Relaxed surfaces of Ba3ZnRu2O9 (P63/mmc)

Miller indices refer to the conventional cell with roughly a = 5.8 Å, c = 14.1 Å. A slab's termination, or an adsorbate's site, needn't be the most stable one. Unless it was free, the lattice is the bulk crystal's, which may come from another functional.

A (10-10) slab with H2O added as an adsorbate (12 Ba, 2 H, 37 O, 8 Ru and 4 Zn atoms), relaxed in r2SCAN with the first 17 atoms held:
63
Lattice="5.7791 0 0 0 14.1865 0 0 0 25.8097" pbc="T T F"
O 2.896 10.702 6.797
Ba 0.068 10.961 6.788
O 3.931 8.026 7.167
Zn 5.632 7.337 7.283
O 1.245 8.525 7.301
O 1.576 13.022 7.683
O 4.347 12.982 7.664
O 0.086 5.747 8.197
Ru 2.822 9.259 8.16
Ru 2.952 11.985 8.323
Ba 2.919 1.102 8.429
Ba 2.875 5.749 8.404
O 0.004 1.182 8.468
O 4.252 10.416 8.947
O 1.608 10.579 9.052
O 4.432 3.541 9.242
O 1.377 3.516 9.259
O 2.811 8.162 9.743
Ru 0.008 2.228 9.94
Ru 0.019 4.857 9.94
Ba 0.05 12.987 10.021
O 2.983 12.906 10.053
Ba 0.024 8.476 10.154
O 4.418 5.971 10.626
O 1.42 5.912 10.692
O 1.418 1.205 10.826
O 4.37 1.226 10.834
O 5.774 3.652 11.517
Zn 2.917 7.083 11.614
Ba 2.906 10.634 11.626
Ba 2.908 3.544 11.671
Zn 2.912 14.173 11.69
O 0.001 10.74 11.787
O 1.425 8.295 12.488
O 4.378 8.317 12.472
O 1.413 13.011 12.61
O 4.406 13.051 12.662
Ba 0.022 1.379 13.155
O 3.009 5.804 13.248
Ba 0.057 5.889 13.292
Ru 0.013 9.32 13.367
Ru 0.012 11.951 13.358
O 2.844 1.05 13.579
O 1.373 10.619 14.049
O 4.435 10.631 14.061
O 1.629 3.479 14.222
O 4.257 3.304 14.388
O 0.008 8.276 14.84
Ba 2.928 8.2 14.881
Ba 2.862 12.831 14.905
Ru 2.958 4.892 14.983
Ru 2.803 2.17 15.135
O 0.064 12.863 15.086
O 1.588 5.943 15.601
O 4.348 5.885 15.651
Zn 5.599 0.247 16.031
O 1.216 1.428 15.957
O 3.886 0.92 16.221
O 2.848 3.608 16.508
Ba 0.073 3.869 16.587
H 4.125 1.68 17.722
O 4.469 2.201 18.498
H 3.704 2.735 18.73

A (10-10) slab with H2O added as an adsorbate (12 Ba, 2 H, 37 O, 8 Ru and 4 Zn atoms), relaxed in r2SCAN with the first 17 atoms held:
63
Lattice="5.7791 0 0 0 14.1865 0 0 0 25.8097" pbc="T T F"
O 2.896 10.702 6.797
Ba 0.068 10.961 6.788
O 3.931 8.026 7.167
Zn 5.632 7.337 7.283
O 1.245 8.525 7.301
O 1.576 13.022 7.683
O 4.347 12.982 7.664
O 0.086 5.747 8.197
Ru 2.822 9.259 8.16
Ru 2.952 11.985 8.323
Ba 2.919 1.102 8.429
Ba 2.875 5.749 8.404
O 0.004 1.182 8.468
O 4.252 10.416 8.947
O 1.608 10.579 9.052
O 4.432 3.541 9.242
O 1.377 3.516 9.259
O 2.81 8.162 9.742
Ru 0.008 2.229 9.94
Ru 0.019 4.856 9.942
Ba 0.051 12.992 10.017
Ba 0.026 8.47 10.142
O 2.984 12.907 10.052
O 4.418 5.97 10.628
O 1.42 5.913 10.694
O 1.417 1.205 10.824
O 4.37 1.229 10.836
O 5.775 3.653 11.519
Zn 2.919 7.08 11.621
Ba 2.906 10.636 11.619
Ba 2.906 3.543 11.683
Zn 2.911 14.181 11.695
O 0.003 10.735 11.784
O 1.422 8.294 12.49
O 4.388 8.321 12.452
O 1.419 13.009 12.6
O 4.41 13.064 12.658
Ba 0.022 1.383 13.158
O 3.001 5.805 13.257
Ba 0.065 5.895 13.296
Ru 0.014 9.328 13.341
Ru 0.015 11.967 13.354
O 2.803 1.06 13.576
O 1.364 10.62 14.03
O 4.439 10.642 14.04
O 1.613 3.49 14.26
O 4.251 3.305 14.375
O 5.749 8.29 14.846
Ba 2.966 8.218 14.92
Ba 2.866 12.817 14.918
Ru 2.96 4.891 14.994
O 0.079 12.875 15.076
Ru 2.815 2.157 15.156
O 1.588 5.934 15.639
O 4.366 5.876 15.653
Zn 5.612 0.252 16.036
O 1.222 1.441 16.009
O 3.9 0.911 16.158
H 0.604 8.834 16.306
O 2.893 3.606 16.516
Ba 0.073 3.857 16.531
O 1.233 8.991 17.063
H 1.122 8.201 17.601

A (10-10) slab with H2O added as an adsorbate (12 Ba, 2 H, 37 O, 8 Ru and 4 Zn atoms), relaxed in r2SCAN with the first 17 atoms held:
63
Lattice="5.7791 0 0 0 14.1865 0 0 0 25.8097" pbc="T T F"
O 2.896 10.702 6.797
Ba 0.068 10.961 6.788
O 3.931 8.026 7.167
Zn 5.632 7.337 7.283
O 1.245 8.525 7.301
O 1.576 13.022 7.683
O 4.347 12.982 7.664
O 0.086 5.747 8.197
Ru 2.822 9.259 8.16
Ru 2.952 11.985 8.323
Ba 2.919 1.102 8.429
Ba 2.875 5.749 8.404
O 0.004 1.182 8.468
O 4.252 10.416 8.947
O 1.608 10.579 9.052
O 4.432 3.541 9.242
O 1.377 3.516 9.259
O 2.812 8.162 9.741
Ru 0.008 2.229 9.939
Ru 0.019 4.856 9.94
Ba 0.05 12.991 10.014
Ba 0.021 8.475 10.144
O 2.984 12.905 10.055
O 4.417 5.97 10.628
O 1.419 5.913 10.69
O 1.416 1.204 10.822
O 4.37 1.226 10.834
O 5.774 3.652 11.517
Zn 2.919 7.075 11.623
Ba 2.907 10.635 11.63
Ba 2.901 3.538 11.677
Zn 2.916 14.182 11.698
O 5.767 10.744 11.79
O 1.426 8.29 12.473
O 4.376 8.311 12.473
O 1.411 13.021 12.6
O 4.4 13.06 12.678
Ba 0.017 1.389 13.155
O 2.983 5.792 13.248
Ba 0.045 5.887 13.289
Ru 0.026 9.298 13.349
Ru 0.024 11.974 13.348
O 2.807 1.07 13.566
O 1.367 10.621 14.019
O 4.456 10.63 14.064
O 1.601 3.48 14.253
O 4.246 3.311 14.368
O 0.022 8.281 14.844
Ru 2.946 4.884 14.983
Ba 2.897 8.191 14.955
Ba 2.839 12.843 14.963
Ru 2.811 2.16 15.149
O 0.082 12.85 15.097
O 1.567 5.919 15.624
O 4.342 5.88 15.643
H 4.334 10.555 15.607
Zn 5.607 0.245 16.025
O 1.228 1.424 16.002
O 3.91 0.93 16.159
O 2.882 3.604 16.512
Ba 0.062 3.86 16.527
O 3.887 10.505 16.521
H 4.611 10.433 17.148

A (10-10) slab with NH3 added as an adsorbate (12 Ba, 3 H, 1 N, 36 O, 8 Ru and 4 Zn atoms), relaxed in r2SCAN with the first 17 atoms held:
64
Lattice="5.7791 0 0 0 14.1865 0 0 0 25.8097" pbc="T T F"
O 2.896 10.702 6.797
Ba 0.068 10.961 6.788
O 3.931 8.026 7.167
Zn 5.632 7.337 7.283
O 1.245 8.525 7.301
O 1.576 13.022 7.683
O 4.347 12.982 7.664
O 0.086 5.747 8.197
Ru 2.822 9.259 8.16
Ru 2.952 11.985 8.323
Ba 2.919 1.102 8.429
Ba 2.875 5.749 8.404
O 0.004 1.182 8.468
O 4.252 10.416 8.947
O 1.608 10.579 9.052
O 4.432 3.541 9.242
O 1.377 3.516 9.259
O 2.812 8.164 9.745
Ru 0.008 2.226 9.945
Ru 0.019 4.852 9.939
O 2.983 12.908 10.049
Ba 0.049 12.993 10.019
Ba 0.023 8.476 10.151
O 4.42 5.972 10.629
O 1.419 5.913 10.692
O 1.412 1.204 10.829
O 4.37 1.228 10.837
O 5.774 3.652 11.517
Zn 2.917 7.081 11.602
Ba 2.907 10.636 11.615
Zn 2.91 0.001 11.674
Ba 2.903 3.534 11.682
O 0.001 10.732 11.784
O 1.423 8.298 12.488
O 4.376 8.319 12.476
O 1.42 13.004 12.587
O 4.409 13.051 12.637
Ba 0.013 1.346 13.214
O 2.993 5.82 13.254
Ba 0.054 5.897 13.269
Ru 0.014 9.327 13.367
Ru 0.018 11.957 13.351
O 2.819 1.081 13.55
O 1.375 10.625 14.052
O 4.44 10.642 14.067
O 1.613 3.505 14.246
O 4.252 3.33 14.365
Ba 2.925 8.196 14.847
O 0.012 8.29 14.848
Ba 2.882 12.874 14.829
Ru 2.954 4.897 14.984
O 0.069 12.9 15.047
Ru 2.816 2.166 15.144
O 1.581 5.941 15.627
O 4.349 5.896 15.65
O 1.218 1.435 15.946
O 3.916 0.933 16.136
Zn 5.639 0.175 16.219
O 2.886 3.608 16.519
Ba 0.069 3.874 16.464
N 0.107 13.726 18.218
H 0.184 12.723 18.334
H 0.958 14.159 18.557
H 5.112 14.058 18.781

A (10-10) slab with NH3 added as an adsorbate (12 Ba, 3 H, 1 N, 36 O, 8 Ru and 4 Zn atoms), relaxed in r2SCAN with the first 17 atoms held:
64
Lattice="5.7791 0 0 0 14.1865 0 0 0 25.8097" pbc="T T F"
O 2.896 10.702 6.797
Ba 0.068 10.961 6.788
O 3.931 8.026 7.167
Zn 5.632 7.337 7.283
O 1.245 8.525 7.301
O 1.576 13.022 7.683
O 4.347 12.982 7.664
O 0.086 5.747 8.197
Ru 2.822 9.259 8.16
Ru 2.952 11.985 8.323
Ba 2.919 1.102 8.429
Ba 2.875 5.749 8.404
O 0.004 1.182 8.468
O 4.252 10.416 8.947
O 1.608 10.579 9.052
O 4.432 3.541 9.242
O 1.377 3.516 9.259
O 2.812 8.162 9.743
Ru 0.008 2.229 9.939
Ru 0.019 4.857 9.94
Ba 0.051 12.988 10.021
O 2.984 12.906 10.053
Ba 0.025 8.476 10.155
O 4.419 5.972 10.625
O 1.421 5.912 10.692
O 1.419 1.205 10.824
O 4.371 1.227 10.835
O 5.775 3.652 11.517
Zn 2.919 7.081 11.614
Ba 2.908 10.633 11.625
Ba 2.908 3.54 11.675
Zn 2.911 14.174 11.69
O 0.002 10.737 11.789
O 1.429 8.293 12.49
O 4.38 8.314 12.474
O 1.413 13.008 12.603
O 4.408 13.051 12.658
Ba 0.026 1.379 13.152
O 3.011 5.798 13.248
Ba 0.061 5.888 13.293
Ru 0.016 9.319 13.369
Ru 0.014 11.953 13.358
O 2.832 1.052 13.582
O 1.374 10.619 14.051
O 4.439 10.632 14.064
O 1.634 3.476 14.232
O 4.261 3.295 14.393
O 0.011 8.277 14.844
Ba 2.931 8.194 14.875
Ba 2.864 12.833 14.897
Ru 2.962 4.885 14.984
O 0.07 12.874 15.082
Ru 2.81 2.161 15.151
O 1.592 5.939 15.604
O 4.352 5.884 15.648
Zn 5.593 0.264 16.022
O 1.216 1.434 15.983
O 3.875 0.897 16.21
O 2.861 3.61 16.515
Ba 0.075 3.874 16.574
H 4.062 1.789 18.011
N 4.437 2.405 18.741
H 3.662 3.017 18.981
H 4.636 1.834 19.556

A (10-10) slab with NH3 added as an adsorbate (12 Ba, 3 H, 1 N, 36 O, 8 Ru and 4 Zn atoms), relaxed in r2SCAN with the first 17 atoms held:
64
Lattice="5.7791 0 0 0 14.1865 0 0 0 25.8097" pbc="T T F"
O 2.896 10.702 6.797
Ba 0.068 10.961 6.788
O 3.931 8.026 7.167
Zn 5.632 7.337 7.283
O 1.245 8.525 7.301
O 1.576 13.022 7.683
O 4.347 12.982 7.664
O 0.086 5.747 8.197
Ru 2.822 9.259 8.16
Ru 2.952 11.985 8.323
Ba 2.919 1.102 8.429
Ba 2.875 5.749 8.404
O 0.004 1.182 8.468
O 4.252 10.416 8.947
O 1.608 10.579 9.052
O 4.432 3.541 9.242
O 1.377 3.516 9.259
O 2.813 8.161 9.74
Ru 0.008 2.229 9.939
Ru 0.019 4.856 9.941
Ba 0.051 12.99 10.02
Ba 0.02 8.472 10.142
O 2.985 12.905 10.055
O 4.417 5.97 10.63
O 1.42 5.911 10.691
O 1.417 1.204 10.823
O 4.37 1.227 10.835
O 5.775 3.652 11.518
Zn 2.914 7.081 11.62
Ba 2.904 10.632 11.622
Ba 2.904 3.542 11.68
Zn 2.913 14.178 11.694
O 5.77 10.743 11.787
O 1.411 8.304 12.452
O 4.373 8.317 12.471
O 1.417 13.01 12.608
O 4.413 13.065 12.673
Ba 0.024 1.384 13.152
O 2.989 5.802 13.253
Ba 0.051 5.898 13.289
Ru 0.012 9.319 13.347
Ru 0.018 11.957 13.362
O 2.808 1.061 13.573
O 1.374 10.616 14.034
O 4.447 10.632 14.06
O 1.614 3.483 14.257
O 4.253 3.309 14.371
O 0.051 8.267 14.827
Ba 2.892 8.221 14.918
Ba 2.873 12.828 14.903
Ru 2.956 4.892 14.99
O 0.087 12.85 15.102
Ru 2.819 2.159 15.154
O 1.575 5.92 15.632
O 4.352 5.885 15.655
Zn 5.618 0.25 16.022
O 1.23 1.437 16.011
O 3.909 0.913 16.158
O 2.895 3.605 16.515
Ba 0.071 3.857 16.52
H 5.201 8.81 16.569
N 4.484 8.989 17.283
H 4.749 9.841 17.761
H 4.558 8.236 17.96

A (10-10) slab with NH3 added as an adsorbate (12 Ba, 3 H, 1 N, 36 O, 8 Ru and 4 Zn atoms), relaxed in r2SCAN with the first 17 atoms held:
64
Lattice="5.7791 0 0 0 14.1865 0 0 0 25.8097" pbc="T T F"
O 2.896 10.702 6.797
Ba 0.068 10.961 6.788
O 3.931 8.026 7.167
Zn 5.632 7.337 7.283
O 1.245 8.525 7.301
O 1.576 13.022 7.683
O 4.347 12.982 7.664
O 0.086 5.747 8.197
Ru 2.822 9.259 8.16
Ru 2.952 11.985 8.323
Ba 2.919 1.102 8.429
Ba 2.875 5.749 8.404
O 0.004 1.182 8.468
O 4.252 10.416 8.947
O 1.608 10.579 9.052
O 4.432 3.541 9.242
O 1.377 3.516 9.259
O 2.811 8.164 9.748
Ru 0.018 4.852 9.941
Ru 0.007 2.22 9.953
O 2.977 12.91 10.038
Ba 0.048 12.985 10.013
Ba 0.025 8.479 10.159
O 4.414 5.97 10.637
O 1.418 5.914 10.7
O 1.41 1.204 10.844
O 4.365 1.227 10.833
O 5.772 3.653 11.512
Zn 2.912 7.09 11.604
Ba 2.91 10.637 11.616
Ba 2.907 3.535 11.654
Zn 2.908 14.171 11.657
O 0.015 10.711 11.794
O 1.429 8.297 12.51
O 4.376 8.317 12.49
O 1.435 12.991 12.569
O 4.394 13.007 12.577
Ba 5.768 1.26 13.256
O 2.986 5.824 13.272
Ba 0.038 5.899 13.268
Ru 0.02 11.967 13.341
Ru 0.012 9.325 13.379
O 2.91 1.053 13.553
O 1.363 10.641 14.078
O 4.445 10.649 14.074
O 1.587 3.479 14.196
O 4.244 3.354 14.343
Ba 2.911 8.211 14.883
O 0 8.279 14.855
Ba 2.911 12.833 14.852
O 5.775 13.053 14.934
Ru 2.944 4.895 14.985
Ru 2.768 2.21 15.061
O 1.549 5.906 15.617
O 4.324 5.869 15.679
O 1.268 1.341 15.843
O 4.051 0.986 16.153
O 2.831 3.573 16.501
Ba 0.05 3.814 16.502
Zn 0.107 14.135 16.515
H 3.745 1.041 17.068
N 5.654 13.839 18.352
H 5.456 12.885 18.63
H 0.662 14.124 18.923

A (10-10) slab (12 Ba, 36 O, 8 Ru and 4 Zn atoms), relaxed in r2SCAN with the first 17 atoms held:
60
Lattice="5.7791 0 0 0 14.1865 0 0 0 25.8097" pbc="T T F"
O 2.896 10.702 6.797
Ba 0.068 10.961 6.788
O 3.931 8.026 7.167
Zn 5.632 7.337 7.283
O 1.245 8.525 7.301
O 1.576 13.022 7.683
O 4.347 12.982 7.664
O 0.086 5.747 8.197
Ru 2.822 9.259 8.16
Ru 2.952 11.985 8.323
Ba 2.919 1.102 8.429
Ba 2.875 5.749 8.404
O 0.004 1.182 8.468
O 4.252 10.416 8.947
O 1.608 10.579 9.052
O 4.432 3.541 9.242
O 1.377 3.516 9.259
O 2.811 8.162 9.743
Ru 0.008 2.229 9.94
Ru 0.019 4.856 9.939
Ba 0.05 12.988 10.02
O 2.985 12.907 10.053
Ba 0.022 8.478 10.152
O 4.418 5.971 10.628
O 1.42 5.913 10.69
O 1.416 1.204 10.823
O 4.369 1.228 10.835
O 5.774 3.652 11.516
Zn 2.914 7.084 11.61
Ba 2.904 10.635 11.626
Ba 2.903 3.541 11.678
Zn 2.91 14.178 11.69
O 5.774 10.742 11.788
O 1.42 8.298 12.484
O 4.372 8.32 12.473
O 1.417 13.006 12.604
O 4.412 13.062 12.666
Ba 0.02 1.38 13.154
O 2.99 5.81 13.248
Ba 0.054 5.896 13.281
Ru 0.01 9.323 13.366
Ru 0.016 11.955 13.359
O 2.801 1.061 13.574
O 1.373 10.618 14.047
O 4.437 10.636 14.065
O 1.61 3.487 14.252
O 4.25 3.308 14.368
O 0.008 8.278 14.84
Ba 2.923 8.194 14.875
Ba 2.869 12.839 14.896
Ru 2.954 4.89 14.982
O 0.083 12.868 15.088
Ru 2.813 2.162 15.153
O 1.581 5.932 15.62
O 4.353 5.887 15.637
Zn 5.614 0.256 16.028
O 1.223 1.447 16.012
O 3.902 0.917 16.156
O 2.893 3.611 16.511
Ba 0.069 3.874 16.524
